Relaxed structures from a DFT study of Cp adsorbed on Al/Ni-terminated NiAl(110)

They can include metastable forms and reference structures, such as a clean host or a free molecule. Learned potentials proposed many of the starting structures, and made any amorphous part.

A slab (Al32C5H5Ni32), relaxed in rev-vdW-DF2 with the first 32 atoms held:
74
Lattice="9.9787 0 0 -3.3262 9.408 0 0 0 22.5" pbc="T T F"
Ni 0 0 6
Al 2.495 0 6
Ni 4.989 0 6
Al 7.484 0 6
Al -0.832 2.352 6
Ni 1.663 2.352 6
Al 4.158 2.352 6
Ni 6.652 2.352 6
Ni -1.663 4.704 6
Al 0.832 4.704 6
Ni 3.326 4.704 6
Al 5.821 4.704 6
Al -2.495 7.056 6
Ni 0 7.056 6
Al 2.495 7.056 6
Ni 4.989 7.056 6
Al 0.832 1.176 8.037
Ni 3.326 1.176 8.037
Al 5.821 1.176 8.037
Ni 8.316 1.176 8.037
Ni 0 3.528 8.037
Al 2.495 3.528 8.037
Ni 4.989 3.528 8.037
Al 7.484 3.528 8.037
Al -0.832 5.88 8.037
Ni 1.663 5.88 8.037
Al 4.158 5.88 8.037
Ni 6.653 5.88 8.037
Ni -1.663 8.232 8.037
Al 0.832 8.232 8.037
Ni 3.326 8.232 8.037
Al 5.821 8.232 8.037
Al 2.482 0.006 10.026
Ni 4.992 0.019 10.006
Al 7.477 0.005 10.038
Ni 6.635 2.343 10.006
Al 4.147 2.36 10.041
Al 5.811 4.714 10.026
Ni 4.993 7.075 10.01
Al 7.479 7.059 10.039
Ni 6.636 9.398 10.01
Ni 1.643 2.387 10.095
Al 9.142 2.358 10.083
Ni -1.655 4.692 10.062
Ni 3.287 4.712 10.095
Ni 0.014 7.053 10.062
Al 2.488 7.059 10.083
Al 0.824 4.709 10.158
Ni 3.301 1.168 11.939
Ni 4.989 3.554 11.939
Ni 8.262 1.135 11.977
Ni 6.644 5.891 11.958
Ni -1.677 8.237 11.958
Ni 3.347 8.296 11.977
Al 0.798 1.13 12.086
Al 7.402 3.504 12.097
Al -0.871 5.908 12.092
Al 4.19 5.927 12.086
Al 0.827 8.317 12.097
Al 5.789 1.199 12.169
Ni -0.135 3.48 12.157
Al 2.541 3.495 12.178
Ni 1.665 6.022 12.157
Al 5.819 8.233 12.18
C -0.222 4.542 14.07
C 0.637 5.753 14.071
C 0.641 3.401 14.173
C 2.026 3.858 14.237
C 1.999 5.315 14.173
H -1.23 4.556 14.488
H 0.291 6.7 14.489
H 0.313 2.441 14.571
H 2.797 5.942 14.571
H 2.789 3.315 14.796

A slab (Al32C5H5Ni32), relaxed in rev-vdW-DF2 with the first 32 atoms held:
74
Lattice="9.9787 0 0 -3.3262 9.408 0 0 0 22.5" pbc="T T F"
Ni 0 0 6
Al 2.495 0 6
Ni 4.989 0 6
Al 7.484 0 6
Al -0.832 2.352 6
Ni 1.663 2.352 6
Al 4.158 2.352 6
Ni 6.652 2.352 6
Ni -1.663 4.704 6
Al 0.832 4.704 6
Ni 3.326 4.704 6
Al 5.821 4.704 6
Al -2.495 7.056 6
Ni 0 7.056 6
Al 2.495 7.056 6
Ni 4.989 7.056 6
Al 0.832 1.176 8.037
Ni 3.326 1.176 8.037
Al 5.821 1.176 8.037
Ni 8.316 1.176 8.037
Ni 0 3.528 8.037
Al 2.495 3.528 8.037
Ni 4.989 3.528 8.037
Al 7.484 3.528 8.037
Al -0.832 5.88 8.037
Ni 1.663 5.88 8.037
Al 4.158 5.88 8.037
Ni 6.653 5.88 8.037
Ni -1.663 8.232 8.037
Al 0.832 8.232 8.037
Ni 3.326 8.232 8.037
Al 5.821 8.232 8.037
Ni 0.001 -0.001 10.027
Ni 1.661 2.339 10.012
Ni -1.662 4.713 10.041
Al 0.845 4.702 10.039
Ni 0.013 7.048 10.024
Al 2.502 7.044 10.04
Al -2.483 7.069 10.034
Ni 5.001 7.061 10.013
Al -0.84 9.393 10.034
Ni 1.656 9.405 10.041
Al 7.485 0 10.051
Al -0.832 2.351 10.051
Al 4.168 2.354 10.089
Ni 3.351 4.686 10.061
Al 5.822 4.693 10.089
Ni 6.646 2.355 10.159
Ni 3.277 1.106 11.948
Ni 6.703 5.949 11.949
Ni 8.309 1.179 11.971
Ni 0.02 3.542 11.957
Ni 1.683 5.866 11.975
Ni -1.662 8.232 11.981
Ni 3.321 8.211 11.958
Al 2.47 3.501 12.109
Ni 4.993 3.521 12.11
Al 4.174 5.911 12.11
Al 5.807 1.117 12.198
Al 0.82 1.176 12.156
Al 7.537 3.56 12.191
Al -0.8 5.89 12.154
Al 0.834 8.201 12.155
Al 5.817 8.243 12.156
C 5.286 3.271 14.309
C 5.397 1.844 14.493
H 4.381 3.836 14.537
C 6.613 3.804 14.469
H 4.548 1.172 14.621
H 6.847 4.865 14.558
C 6.755 1.522 14.697
C 7.509 2.73 14.678
H 7.155 0.526 14.874
H 8.579 2.815 14.851

A slab (Al32C5H5Ni32), relaxed in rev-vdW-DF2 with the first 32 atoms held:
74
Lattice="9.9787 0 0 -3.3262 9.408 0 0 0 22.5" pbc="T T F"
Ni 0 0 6
Al 2.495 0 6
Ni 4.989 0 6
Al 7.484 0 6
Al -0.832 2.352 6
Ni 1.663 2.352 6
Al 4.158 2.352 6
Ni 6.652 2.352 6
Ni -1.663 4.704 6
Al 0.832 4.704 6
Ni 3.326 4.704 6
Al 5.821 4.704 6
Al -2.495 7.056 6
Ni 0 7.056 6
Al 2.495 7.056 6
Ni 4.989 7.056 6
Al 0.832 1.176 8.037
Ni 3.326 1.176 8.037
Al 5.821 1.176 8.037
Ni 8.316 1.176 8.037
Ni 0 3.528 8.037
Al 2.495 3.528 8.037
Ni 4.989 3.528 8.037
Al 7.484 3.528 8.037
Al -0.832 5.88 8.037
Ni 1.663 5.88 8.037
Al 4.158 5.88 8.037
Ni 6.653 5.88 8.037
Ni -1.663 8.232 8.037
Al 0.832 8.232 8.037
Ni 3.326 8.232 8.037
Al 5.821 8.232 8.037
Ni 0.002 0.009 10.041
Ni 1.676 2.344 10.024
Al 4.165 2.34 10.04
Al -0.82 2.365 10.035
Ni 6.665 2.357 10.014
Ni -1.662 4.703 10.027
Al 0.823 4.689 10.034
Ni 3.32 4.7 10.041
Ni -0.002 7.043 10.011
Al -0.818 9.407 10.038
Al 5.822 4.704 10.051
Al -2.495 7.055 10.051
Al 2.506 7.058 10.089
Ni 1.688 9.39 10.061
Al 4.159 9.396 10.09
Ni 4.983 7.058 10.159
Ni 8.366 1.245 11.95
Ni 1.614 5.811 11.948
Ni 3.346 1.162 11.975
Ni 0.001 3.529 11.981
Ni 4.984 3.507 11.958
Ni 6.646 5.883 11.972
Ni -1.642 8.247 11.956
Al 5.837 1.206 12.111
Al 0.808 8.205 12.109
Ni 3.33 8.222 12.11
Al 0.863 1.187 12.154
Al 2.498 3.497 12.155
Al 7.481 3.538 12.156
Al 4.143 5.821 12.201
Al -0.843 5.881 12.156
Al 5.875 8.264 12.189
C 3.617 7.946 14.312
H 8.444 0.19 14.542
C 3.783 6.524 14.5
H 2.692 8.477 14.538
C 4.923 8.529 14.462
H 2.962 5.821 14.642
C 5.154 6.255 14.698
C 5.861 7.491 14.668
H 6.928 7.617 14.839
H 5.592 5.275 14.875

A slab (Al32C5H5Ni32), relaxed in rev-vdW-DF2 with the first 32 atoms held:
74
Lattice="9.9787 0 0 -3.3262 9.408 0 0 0 22.5" pbc="T T F"
Ni 0 0 6
Al 2.495 0 6
Ni 4.989 0 6
Al 7.484 0 6
Al -0.832 2.352 6
Ni 1.663 2.352 6
Al 4.158 2.352 6
Ni 6.652 2.352 6
Ni -1.663 4.704 6
Al 0.832 4.704 6
Ni 3.326 4.704 6
Al 5.821 4.704 6
Al -2.495 7.056 6
Ni 0 7.056 6
Al 2.495 7.056 6
Ni 4.989 7.056 6
Al 0.832 1.176 8.037
Ni 3.326 1.176 8.037
Al 5.821 1.176 8.037
Ni 8.316 1.176 8.037
Ni 0 3.528 8.037
Al 2.495 3.528 8.037
Ni 4.989 3.528 8.037
Al 7.484 3.528 8.037
Al -0.832 5.88 8.037
Ni 1.663 5.88 8.037
Al 4.158 5.88 8.037
Ni 6.653 5.88 8.037
Ni -1.663 8.232 8.037
Al 0.832 8.232 8.037
Ni 3.326 8.232 8.037
Al 5.821 8.232 8.037
Al -0.818 2.35 10.039
Ni 6.654 2.361 10.041
Ni -1.65 4.696 10.024
Al 0.839 4.692 10.04
Ni 3.338 4.709 10.013
Al 5.833 4.717 10.034
Al 7.476 7.041 10.034
Ni -0.007 7.053 10.041
Ni 4.991 7.055 10.027
Ni 6.65 9.395 10.012
Al 2.505 0.002 10.089
Ni 1.688 2.334 10.061
Al 4.159 2.341 10.09
Al 2.496 7.056 10.051
Al 4.157 9.407 10.05
Ni 4.982 0.003 10.159
Ni 5.04 3.597 11.949
Ni -1.712 8.162 11.948
Ni 8.335 1.189 11.957
Ni 0.02 3.514 11.975
Ni 1.658 5.859 11.958
Ni 6.654 5.88 11.981
Ni 3.32 8.236 11.971
Al 0.807 1.149 12.108
Ni 3.329 1.168 12.111
Al 2.511 3.559 12.11
Al 5.874 1.208 12.19
Al 7.516 3.538 12.155
Al -0.829 5.849 12.155
Al 4.154 5.891 12.156
Al 0.818 8.173 12.199
Al 5.809 8.232 12.157
C 3.616 0.915 14.307
H 2.708 1.473 14.537
C 4.94 1.458 14.467
C 0.411 8.897 14.493
H 5.166 2.521 14.554
H -0.432 8.219 14.623
C 5.843 0.391 14.68
C 1.772 8.585 14.7
H 6.912 0.485 14.855
H 2.179 7.592 14.879

A slab (Al32C5H5Ni32), relaxed in rev-vdW-DF2 with the first 32 atoms held:
74
Lattice="9.9787 0 0 -3.3262 9.408 0 0 0 22.5" pbc="T T F"
Ni 0 0 6
Al 2.495 0 6
Ni 4.989 0 6
Al 7.484 0 6
Al -0.832 2.352 6
Ni 1.663 2.352 6
Al 4.158 2.352 6
Ni 6.652 2.352 6
Ni -1.663 4.704 6
Al 0.832 4.704 6
Ni 3.326 4.704 6
Al 5.821 4.704 6
Al -2.495 7.056 6
Ni 0 7.056 6
Al 2.495 7.056 6
Ni 4.989 7.056 6
Al 0.832 1.176 8.037
Ni 3.326 1.176 8.037
Al 5.821 1.176 8.037
Ni 8.316 1.176 8.037
Ni 0 3.528 8.037
Al 2.495 3.528 8.037
Ni 4.989 3.528 8.037
Al 7.484 3.528 8.037
Al -0.832 5.88 8.037
Ni 1.663 5.88 8.037
Al 4.158 5.88 8.037
Ni 6.653 5.88 8.037
Ni -1.663 8.232 8.037
Al 0.832 8.232 8.037
Ni 3.326 8.232 8.037
Al 5.821 8.232 8.037
Al 2.489 0.012 10.039
Ni 4.978 0.009 10.024
Ni 6.652 2.344 10.041
Al 4.145 2.355 10.04
Ni 3.328 4.717 10.013
Ni 0.008 7.06 10.041
Al 2.503 7.071 10.035
Ni 4.989 7.056 10.026
Al 4.147 9.395 10.034
Ni 6.642 9.401 10.012
Al -0.833 2.362 10.089
Ni 1.639 2.369 10.061
Al 0.821 4.701 10.089
Al 5.822 4.705 10.051
Al -2.495 7.055 10.05
Ni -1.657 4.698 10.159
Ni 8.268 1.105 11.948
Ni 1.712 5.95 11.949
Ni 3.307 1.189 11.975
Ni 4.973 3.516 11.959
Ni 6.658 5.874 11.971
Ni 3.327 8.233 11.981
Ni -1.655 8.255 11.957
Al 0.815 1.143 12.108
Ni -0.006 3.527 12.109
Al 2.52 3.553 12.109
Al 5.792 1.168 12.155
Al 7.435 3.494 12.2
Al -0.818 5.94 12.19
Al 4.17 5.88 12.157
Al 5.826 8.22 12.157
Al 0.832 8.265 12.154
C -0.342 3.711 14.308
H 0.482 3.035 14.537
C 8.249 3.361 14.495
C -0.26 5.139 14.465
H 0.671 5.7 14.549
H 7.884 2.343 14.628
C 7.511 4.546 14.698
C -1.563 5.646 14.674
H -1.824 6.688 14.848
H 6.44 4.607 14.877
